Relaxed crystal structures

Ca2InPN4 (Pmn21), relaxed in HSE06:
{"group": "Pmn2_1", "cell": {"a": 6.625, "b": 6.357, "c": 5.412}, "sites": [["Ca", "4b", 0.2459, 0.1758, 0], ["In", "2a", 0, 0.362, 0.4844], ["P", "2a", 0, 0.6646, 0.976], ["N", "2a", 0, 0.4247, 0.0926], ["N", "2a", 0, 0.6466, 0.6745], ["N", "4b", 0.2061, 0.8057, 0.0575]]}

Mg2BPN4 (Pmn21), relaxed in HSE06:
{"group": "Pmn2_1", "cell": {"a": 5.691, "b": 5.56, "c": 4.704}, "sites": [["Mg", "4b", 0.2493, 0.1707, 0], ["B", "2a", 0, 0.3602, 0.4736], ["P", "2a", 0, 0.6435, 0.979], ["N", "2a", 0, 0.3899, 0.1493], ["N", "2a", 0, 0.597, 0.6356], ["N", "4b", 0.2477, 0.7996, 0.0537]]}

Mg2InAsN4 (Pmn21), relaxed in HSE06:
{"group": "Pmn2_1", "cell": {"a": 6.588, "b": 5.784, "c": 5.33}, "sites": [["Mg", "4b", 0.2479, 0.1683, 0], ["In", "2a", 0, 0.3467, 0.4988], ["As", "2a", 0, 0.673, 0.9937], ["N", "2a", 0, 0.3753, 0.0928], ["N", "2a", 0, 0.6848, 0.6583], ["N", "4b", 0.2204, 0.8244, 0.1088]]}
